Relaxed structures: R-3m MoB2(10-11) on Fm-3m SrTe(100)

6 cells of MoB2(10-11) on 6 of SrTe(100), with [1-210] along [011]; the film is strained by +4.6% and +0.9% in the plane and −1.0% along its normal. The learned potential PET-MAD placed the film on the substrate, for up to three pairs of terminations. DFT then relaxed up to 6 Å on each side of the interface, with the rest of the substrate held and the rest of the film rigid, and the same atoms of each slab alone.

The interface (120 B, 60 Mo, 36 Sr and 36 Te atoms), relaxed in r2SCAN+rVV10:
252
Lattice="9.446 0 0 0 14.169 0 0 0 44.8" pbc="T T F"
Te 0.004 0.004 6.966
Te 4.727 0.004 6.966
Te 0.004 4.727 6.966
Te 4.727 4.727 6.966
Te 0.004 9.45 6.966
Te 4.727 9.45 6.966
Sr 2.368 2.364 7.092
Sr 7.091 2.364 7.092
Sr 2.368 7.087 7.092
Sr 7.091 7.087 7.092
Sr 2.368 11.81 7.092
Sr 7.091 11.81 7.092
Sr 0.007 0.005 10.308
Sr 4.73 0.005 10.308
Sr 0.007 4.728 10.308
Sr 4.73 4.728 10.308
Sr 0.007 9.45 10.308
Sr 4.73 9.45 10.308
Te 2.365 2.365 10.351
Te 7.088 2.365 10.351
Te 2.365 7.089 10.351
Te 7.088 7.089 10.351
Te 2.365 11.812 10.351
Te 7.088 11.812 10.351
Te 0 0 13.658
Te 4.723 0 13.658
Sr 2.361 2.361 13.658
Sr 7.085 2.361 13.658
Te 0 4.723 13.658
Te 4.723 4.723 13.658
Sr 2.361 7.085 13.658
Sr 7.085 7.085 13.658
Te 0 9.446 13.658
Te 4.723 9.446 13.658
Sr 2.361 11.807 13.658
Sr 7.085 11.807 13.658
Sr 0 0 16.997
Sr 4.723 0 16.997
Te 2.361 2.361 16.997
Te 7.085 2.361 16.997
Sr 0 4.723 16.997
Sr 4.723 4.723 16.997
Te 2.361 7.085 16.997
Te 7.085 7.085 16.997
Sr 0 9.446 16.997
Sr 4.723 9.446 16.997
Te 2.361 11.807 16.997
Te 7.085 11.807 16.997
Sr 7.085 2.284 20.279
Te 4.726 4.702 20.257
Te 9.445 4.703 20.257
Sr 7.086 7.051 20.317
Sr 2.362 11.721 20.326
Sr 7.086 11.756 20.338
Te 0.052 14.092 20.346
Te 4.673 14.092 20.347
Sr 2.362 2.332 20.353
Sr 2.362 7.072 20.377
Te 4.733 9.398 20.402
Te 9.438 9.398 20.402
Te 7.086 2.236 23.474
Sr 4.757 4.63 23.508
Sr 9.416 4.63 23.509
Te 7.087 11.638 23.583
Te 2.364 7.12 23.687
Sr 0.005 14.152 23.704
Sr 4.722 14.152 23.704
Te 2.364 2.403 23.868
Sr 4.867 9.281 23.863
Sr 9.306 9.281 23.864
Te 7.087 6.915 24.004
Te 2.364 11.492 24.107
B 7.088 5.337 25.908
B 0.759 5.465 26.018
B 3.969 5.465 26.018
B 5.495 12.671 26.021
B 8.679 12.671 26.021
B 2.364 12.905 25.952
B 2.364 1.635 26.568
B 7.087 8.765 26.631
Mo 7.087 11.072 26.566
B 5.518 1.64 26.7
B 8.657 1.64 26.7
Mo 2.364 3.948 26.665
Mo 5.52 3.939 26.745
Mo 8.654 3.939 26.745
B 0.799 8.757 26.65
B 3.929 8.757 26.65
Mo 0.819 11.016 26.665
Mo 3.909 11.017 26.665
Mo 2.364 7.005 26.882
Mo 5.497 7.011 26.962
Mo 8.677 7.01 26.962
Mo 0.733 14.06 27.02
Mo 3.995 14.06 27.02
Mo 7.087 14.073 27.01
B 5.506 9.314 27.128
B 8.669 9.314 27.128
B 0.798 2.169 27.18
B 3.93 2.169 27.18
B 7.087 2.196 27.22
B 2.364 9.303 27.182
B 7.087 5.358 27.628
B 2.364 12.452 27.624
B 0.809 5.314 27.676
B 3.92 5.314 27.676
B 5.515 12.376 27.67
B 8.66 12.376 27.67
B 2.364 5.277 28.5
B 5.519 5.268 28.5
B 8.656 5.268 28.501
B 0.796 12.345 28.504
B 3.933 12.345 28.504
B 7.087 12.335 28.497
B 0.789 1.342 28.911
B 3.94 1.342 28.911
B 7.087 1.325 28.919
B 2.364 8.408 28.859
B 5.512 8.417 28.867
B 8.663 8.417 28.867
Mo 2.364 10.645 29.147
Mo 0.805 3.549 29.184
Mo 3.924 3.549 29.184
Mo 7.088 3.551 29.186
Mo 5.505 10.641 29.154
Mo 8.67 10.641 29.154
Mo 0.783 6.719 29.497
Mo 3.946 6.719 29.497
Mo 7.087 6.722 29.501
Mo 2.364 13.79 29.536
Mo 5.521 13.787 29.54
Mo 8.654 13.787 29.54
B 5.51 1.849 29.817
B 8.665 1.849 29.817
B 2.364 1.858 29.81
B 0.79 8.939 29.79
B 3.938 8.939 29.79
B 7.087 8.942 29.79
B 2.365 5.021 30.215
B 5.516 5.015 30.213
B 8.659 5.015 30.213
B 0.794 12.09 30.21
B 3.936 12.09 30.21
B 7.088 12.082 30.209
B 0.79 4.953 31.058
B 3.939 4.953 31.058
B 7.088 4.953 31.058
B 2.365 12.037 31.058
B 5.513 12.037 31.058
B 8.662 12.037 31.058
B 2.364 1.023 31.452
B 5.513 1.023 31.452
B 8.661 1.023 31.452
B 0.79 8.107 31.452
B 3.938 8.107 31.452
B 7.087 8.107 31.452
Mo 2.364 3.237 31.718
Mo 5.513 3.237 31.718
Mo 8.662 3.237 31.718
Mo 0.79 10.322 31.718
Mo 3.939 10.322 31.718
Mo 7.087 10.322 31.718
Mo 2.364 6.404 32.105
Mo 5.513 6.404 32.105
Mo 8.662 6.404 32.105
Mo 0.79 13.489 32.105
Mo 3.938 13.489 32.105
Mo 7.087 13.489 32.105
B 0.79 1.533 32.371
B 3.938 1.533 32.371
B 7.087 1.533 32.371
B 2.364 8.617 32.371
B 5.513 8.617 32.371
B 8.661 8.617 32.371
B 0.79 4.687 32.765
B 3.939 4.687 32.765
B 7.088 4.687 32.765
B 2.365 11.772 32.765
B 5.513 11.772 32.765
B 8.662 11.772 32.765
B 2.364 4.626 33.606
B 5.513 4.626 33.606
B 8.662 4.626 33.606
B 0.79 11.71 33.606
B 3.939 11.71 33.606
B 7.087 11.71 33.606
B 0.789 0.691 34.028
B 3.938 0.691 34.028
B 7.086 0.691 34.028
B 2.363 7.776 34.028
B 5.512 7.776 34.028
B 8.661 7.776 34.028
Mo 0.792 2.911 34.285
Mo 3.941 2.911 34.285
Mo 7.089 2.911 34.285
Mo 2.366 9.995 34.285
Mo 5.515 9.995 34.285
Mo 8.664 9.995 34.285
Mo 0.79 6.074 34.649
Mo 3.938 6.074 34.649
Mo 7.087 6.074 34.649
Mo 2.364 13.159 34.649
Mo 5.513 13.159 34.649
Mo 8.661 13.159 34.649
B 2.364 1.204 34.963
B 5.512 1.204 34.963
B 8.661 1.204 34.963
B 0.789 8.289 34.963
B 3.938 8.289 34.963
B 7.087 8.289 34.963
B 2.365 4.35 35.299
B 5.513 4.35 35.299
B 8.662 4.35 35.299
B 0.79 11.434 35.299
B 3.939 11.434 35.299
B 7.088 11.434 35.299
B 0.79 4.283 36.125
B 3.938 4.283 36.125
B 7.087 4.283 36.125
B 2.364 11.368 36.125
B 5.513 11.368 36.125
B 8.661 11.368 36.125
B 2.361 0.332 36.712
B 5.509 0.332 36.712
B 8.658 0.332 36.712
B 0.786 7.416 36.712
B 3.935 7.416 36.712
B 7.084 7.416 36.712
Mo 2.368 2.667 36.853
Mo 5.516 2.667 36.853
Mo 8.665 2.667 36.853
Mo 0.794 9.752 36.853
Mo 3.942 9.752 36.853
Mo 7.091 9.752 36.853
Mo 2.362 5.637 37.111
Mo 5.51 5.637 37.111
Mo 8.659 5.637 37.111
Mo 0.787 12.722 37.111
Mo 3.936 12.722 37.111
Mo 7.085 12.722 37.111
B 0.789 0.929 37.173
B 3.937 0.929 37.173
B 7.086 0.929 37.173
B 2.363 8.014 37.173
B 5.511 8.014 37.173
B 8.66 8.014 37.173
B 0.792 4.152 37.808
B 3.94 4.152 37.808
B 7.089 4.152 37.808
B 2.366 11.236 37.808
B 5.514 11.236 37.808
B 8.663 11.236 37.808

The strained slab of R-3m MoB2(10-11) alone (120 B and 60 Mo atoms), relaxed in r2SCAN+rVV10:
180
Lattice="9.446 0 0 0 14.169 0 0 0 25.6" pbc="T T F"
B 0.792 5.425 6.886
B 3.941 5.425 6.886
B 7.089 5.425 6.886
B 2.366 12.509 6.886
B 5.515 12.509 6.886
B 8.664 12.509 6.886
B 2.366 1.552 7.566
B 5.515 1.552 7.565
B 8.664 1.552 7.564
Mo 2.366 3.899 7.57
Mo 5.515 3.899 7.57
Mo 8.664 3.899 7.57
B 0.792 8.636 7.565
B 3.941 8.636 7.565
B 7.089 8.636 7.565
Mo 0.792 10.983 7.57
Mo 3.941 10.984 7.57
Mo 7.09 10.984 7.57
Mo 2.366 6.896 7.856
Mo 5.515 6.896 7.856
Mo 8.664 6.896 7.856
Mo 0.792 13.981 7.856
Mo 3.941 13.981 7.856
Mo 7.089 13.981 7.856
B 0.792 2.124 8.021
B 3.941 2.124 8.021
B 7.089 2.124 8.021
B 2.366 9.208 8.021
B 5.515 9.208 8.021
B 8.664 9.208 8.021
B 0.792 5.251 8.569
B 3.941 5.251 8.569
B 7.089 5.251 8.569
B 2.366 12.335 8.569
B 5.515 12.335 8.569
B 8.664 12.335 8.569
B 2.366 5.171 9.39
B 5.515 5.171 9.39
B 8.664 5.171 9.39
B 0.792 12.255 9.39
B 3.941 12.255 9.39
B 7.089 12.255 9.39
B 0.792 1.249 9.773
B 3.941 1.249 9.773
B 7.09 1.249 9.773
B 2.366 8.334 9.773
B 5.515 8.334 9.773
B 8.664 8.334 9.773
Mo 0.792 3.468 10.06
Mo 3.941 3.468 10.06
Mo 7.09 3.468 10.06
Mo 2.366 10.553 10.06
Mo 5.515 10.553 10.06
Mo 8.664 10.553 10.06
Mo 0.792 6.629 10.408
Mo 3.941 6.629 10.408
Mo 7.089 6.629 10.408
Mo 2.366 13.714 10.408
Mo 5.515 13.714 10.408
Mo 8.664 13.714 10.408
B 2.366 1.768 10.687
B 5.515 1.768 10.687
B 8.664 1.768 10.687
B 0.792 8.853 10.687
B 3.941 8.853 10.687
B 7.089 8.853 10.687
B 2.367 4.925 11.102
B 5.515 4.925 11.102
B 8.664 4.925 11.102
B 0.792 12.009 11.102
B 3.941 12.009 11.102
B 7.09 12.009 11.102
B 0.792 4.866 11.946
B 3.941 4.866 11.946
B 7.09 4.866 11.946
B 2.367 11.95 11.946
B 5.515 11.95 11.946
B 8.664 11.95 11.946
B 2.366 0.936 12.34
B 5.515 0.936 12.34
B 8.664 0.936 12.34
B 0.792 8.02 12.34
B 3.941 8.02 12.34
B 7.089 8.02 12.34
Mo 2.366 3.15 12.606
Mo 5.515 3.15 12.606
Mo 8.664 3.15 12.606
Mo 0.792 10.235 12.606
Mo 3.941 10.235 12.606
Mo 7.089 10.235 12.606
Mo 2.366 6.317 12.993
Mo 5.515 6.317 12.993
Mo 8.664 6.317 12.993
Mo 0.792 13.402 12.993
Mo 3.941 13.402 12.993
Mo 7.089 13.402 12.993
B 0.792 1.446 13.259
B 3.941 1.446 13.259
B 7.089 1.446 13.259
B 2.366 8.53 13.259
B 5.515 8.53 13.259
B 8.664 8.53 13.259
B 0.792 4.6 13.653
B 3.941 4.6 13.653
B 7.09 4.6 13.653
B 2.367 11.685 13.653
B 5.515 11.685 13.653
B 8.664 11.685 13.653
B 2.366 4.539 14.494
B 5.515 4.539 14.494
B 8.664 4.539 14.494
B 0.792 11.623 14.494
B 3.941 11.623 14.494
B 7.089 11.623 14.494
B 0.791 0.604 14.916
B 3.94 0.604 14.916
B 7.088 0.604 14.916
B 2.365 7.689 14.916
B 5.514 7.689 14.916
B 8.663 7.689 14.916
Mo 0.794 2.824 15.172
Mo 3.943 2.824 15.172
Mo 7.091 2.824 15.172
Mo 2.368 9.908 15.172
Mo 5.517 9.908 15.172
Mo 8.666 9.908 15.172
Mo 0.792 5.987 15.537
Mo 3.94 5.987 15.537
Mo 7.089 5.987 15.537
Mo 2.366 13.072 15.537
Mo 5.515 13.072 15.537
Mo 8.663 13.072 15.537
B 2.366 1.117 15.851
B 5.514 1.117 15.851
B 8.663 1.117 15.851
B 0.791 8.202 15.851
B 3.94 8.202 15.851
B 7.089 8.202 15.851
B 2.367 4.263 16.187
B 5.515 4.263 16.187
B 8.664 4.263 16.187
B 0.792 11.347 16.187
B 3.941 11.347 16.187
B 7.09 11.347 16.187
B 0.792 4.196 17.013
B 3.94 4.196 17.013
B 7.089 4.196 17.013
B 2.366 11.281 17.013
B 5.515 11.281 17.013
B 8.663 11.281 17.013
B 2.363 0.245 17.6
B 5.511 0.245 17.6
B 8.66 0.245 17.6
B 0.788 7.329 17.6
B 3.937 7.329 17.6
B 7.086 7.329 17.6
Mo 2.37 2.58 17.741
Mo 5.519 2.58 17.741
Mo 8.667 2.58 17.741
Mo 0.796 9.665 17.741
Mo 3.944 9.665 17.741
Mo 7.093 9.665 17.741
Mo 2.364 5.55 17.999
Mo 5.513 5.55 17.999
Mo 8.661 5.55 17.999
Mo 0.79 12.635 17.999
Mo 3.938 12.635 17.999
Mo 7.087 12.635 17.999
B 0.791 0.842 18.061
B 3.939 0.842 18.061
B 7.088 0.842 18.061
B 2.365 7.927 18.061
B 5.514 7.927 18.061
B 8.662 7.927 18.061
B 0.794 4.065 18.696
B 3.942 4.065 18.696
B 7.091 4.065 18.696
B 2.368 11.149 18.696
B 5.517 11.149 18.696
B 8.665 11.149 18.696
